Relaxed structures: Zr(0001) on Ti2N(110) (anti-rutile structure)

The metal film is strained to fit the substrate, and the learned potential PET-MAD placed it. DFT then relaxed the substrate's upper half and the film's two nearest planes, with the rest of the film rigid.

The strained film alone (48 Zr atoms), relaxed in r2SCAN+rVV10:
48
Lattice="-6.9649 -6.0371 0 6.9649 -9.0557 0 0 0 30.4792" pbc="T T F"
Zr 0.309 -12.421 17.093
Zr -2.568 -11.237 17.094
Zr -3.744 -4.6 17.131
Zr 1.544 -3.911 17.144
Zr 2.728 -10.517 17.177
Zr -0.157 -9.268 17.191
Zr 5.037 -8.448 17.216
Zr 2.1 -7.162 17.201
Zr -5.955 -6.689 17.236
Zr -0.814 -5.846 17.177
Zr -1.346 -2.678 17.151
Zr -3.025 -7.958 17.256
Zr 1.282 -13.873 19.576
Zr -1.608 -12.655 19.613
Zr -2.123 -9.5 19.633
Zr 3.045 -8.689 19.6
Zr -5.02 -8.193 19.636
Zr 0.113 -7.404 19.58
Zr -2.777 -6.083 19.591
Zr 2.476 -5.379 19.624
Zr -0.988 -0.902 19.616
Zr 0.782 -10.723 19.658
Zr -0.396 -4.108 19.651
Zr -3.284 -2.88 19.662
Zr 0.509 -12.502 22.303
Zr -2.393 -11.244 22.303
Zr 2.831 -10.489 22.303
Zr -0.071 -9.231 22.303
Zr 5.152 -8.477 22.303
Zr -2.973 -7.974 22.303
Zr 2.25 -7.219 22.303
Zr -5.875 -6.716 22.303
Zr -0.652 -5.961 22.303
Zr -3.554 -4.704 22.303
Zr 1.67 -3.949 22.303
Zr -1.232 -2.691 22.303
Zr -1.232 -12.753 24.872
Zr 1.089 -10.741 24.872
Zr -1.813 -9.483 24.872
Zr 3.411 -8.728 24.872
Zr -4.715 -8.225 24.872
Zr 0.509 -7.47 24.872
Zr -2.393 -6.213 24.872
Zr 2.831 -5.458 24.872
Zr -5.295 -4.955 24.872
Zr -0.071 -4.2 24.872
Zr -2.973 -2.943 24.872
Zr -0.652 -0.93 24.872

The substrate's slab alone (30 N and 60 Ti atoms), relaxed in r2SCAN+rVV10:
90
Lattice="-6.9649 -6.0371 0 6.9649 -9.0557 0 0 0 30.4792" pbc="T T F"
Ti -3.482 -9.058 5.5
Ti 3.483 -9.058 5.5
Ti -3.482 -6.04 5.5
Ti 3.483 -6.04 5.5
Ti -3.482 -3.021 5.5
N -0.001 -12.076 6.722
N -0.001 -9.058 6.722
N -0.001 -6.039 6.722
N -0.001 -3.021 6.722
N -0.001 -0.002 6.722
Ti 1.375 -13.586 6.793
Ti -1.378 -10.567 6.791
Ti 1.375 -10.567 6.793
N 3.481 -10.567 6.791
Ti -5.59 -7.548 6.793
N -3.484 -7.549 6.791
Ti -1.378 -7.548 6.791
Ti 1.375 -7.549 6.793
N 3.481 -7.549 6.791
Ti 5.587 -7.548 6.791
N -3.484 -4.53 6.791
Ti -1.378 -4.529 6.791
Ti 1.375 -4.53 6.793
N 3.481 -4.53 6.791
Ti -1.378 -1.511 6.791
Ti -3.483 -9.057 8.202
Ti 3.482 -9.057 8.202
Ti -3.483 -6.038 8.202
Ti 3.482 -6.039 8.202
Ti -3.483 -3.02 8.202
Ti -0.001 -12.075 8.864
Ti -0.001 -9.056 8.864
Ti -0.001 -6.037 8.864
Ti -0.001 -3.019 8.864
Ti -0.001 0 8.864
N 0 -13.584 10.272
Ti -2.067 -10.565 10.272
N 0 -10.565 10.272
Ti 2.067 -10.565 10.272
Ti 4.898 -10.565 10.272
N -3.483 -9.056 10.272
N 3.482 -9.056 10.272
Ti -4.898 -7.546 10.272
Ti -2.067 -7.546 10.272
N 0 -7.546 10.272
Ti 2.067 -7.546 10.272
Ti 4.898 -7.546 10.272
N -3.482 -6.037 10.272
N 3.482 -6.037 10.272
Ti -4.898 -4.528 10.272
Ti -2.067 -4.528 10.272
N 0 -4.528 10.272
Ti 2.067 -4.528 10.272
N -3.482 -3.019 10.272
N 0 -1.509 10.272
Ti 0 -12.075 11.679
Ti 0 -9.056 11.679
Ti 0 -6.038 11.679
Ti 0 -3.019 11.679
Ti 0 0 11.679
Ti -3.483 -9.057 12.34
Ti 3.482 -9.057 12.34
Ti -3.483 -6.038 12.34
Ti 3.482 -6.038 12.34
Ti -3.483 -3.02 12.34
N 3.483 -10.567 13.75
N -3.482 -7.548 13.75
N 3.483 -7.548 13.75
N -3.482 -4.53 13.75
N 3.482 -4.53 13.75
Ti 1.376 -13.585 13.752
N 0 -12.076 13.821
Ti -1.377 -10.567 13.752
Ti 1.376 -10.567 13.752
N 0 -9.057 13.821
Ti -5.588 -7.548 13.752
Ti -1.377 -7.548 13.752
Ti 1.376 -7.548 13.752
Ti 5.588 -7.548 13.752
N 0 -6.039 13.821
Ti -1.377 -4.53 13.752
Ti 1.376 -4.53 13.752
N 0 -3.02 13.821
Ti -1.377 -1.511 13.752
N 0 -0.002 13.821
Ti -3.483 -9.058 15.042
Ti 3.482 -9.058 15.042
Ti -3.483 -6.04 15.042
Ti 3.482 -6.04 15.042
Ti -3.483 -3.021 15.042

The strained film alone (48 Zr atoms), relaxed in r2SCAN+rVV10:
48
Lattice="-6.9649 -6.0371 0 6.9649 -9.0557 0 0 0 30.4792" pbc="T T F"
Zr 0.693 -12.009 17.103
Zr -2.209 -10.752 17.103
Zr 3.015 -9.997 17.103
Zr 0.113 -8.739 17.103
Zr 5.337 -7.985 17.103
Zr -2.789 -7.481 17.103
Zr 2.435 -6.727 17.103
Zr -5.691 -6.224 17.103
Zr -0.467 -5.469 17.103
Zr -3.369 -4.211 17.103
Zr 1.854 -3.457 17.103
Zr -1.048 -2.199 17.103
Zr 1.655 -13.456 19.546
Zr -1.247 -12.199 19.546
Zr 3.977 -11.444 19.546
Zr 1.075 -10.186 19.546
Zr 6.298 -9.431 19.546
Zr -1.827 -8.928 19.546
Zr 3.396 -8.174 19.546
Zr -4.729 -7.671 19.546
Zr 0.494 -6.916 19.546
Zr -2.408 -5.658 19.546
Zr 2.816 -4.904 19.546
Zr -0.086 -3.646 19.546
Zr 0.785 -12.033 22.235
Zr -2.117 -10.775 22.235
Zr 3.106 -10.02 22.235
Zr 0.204 -8.763 22.235
Zr 5.428 -8.008 22.235
Zr -2.698 -7.505 22.235
Zr 2.526 -6.75 22.235
Zr -5.6 -6.247 22.235
Zr -0.376 -5.493 22.235
Zr -3.278 -4.235 22.235
Zr 1.946 -3.48 22.235
Zr -0.957 -2.222 22.235
Zr -0.956 -12.284 24.804
Zr 1.365 -10.272 24.804
Zr -1.537 -9.014 24.804
Zr 3.687 -8.26 24.804
Zr -4.439 -7.756 24.804
Zr 0.785 -7.002 24.804
Zr -2.117 -5.744 24.804
Zr 3.106 -4.989 24.804
Zr -5.019 -4.486 24.804
Zr 0.204 -3.732 24.804
Zr -2.698 -2.474 24.804
Zr -0.376 -0.462 24.804
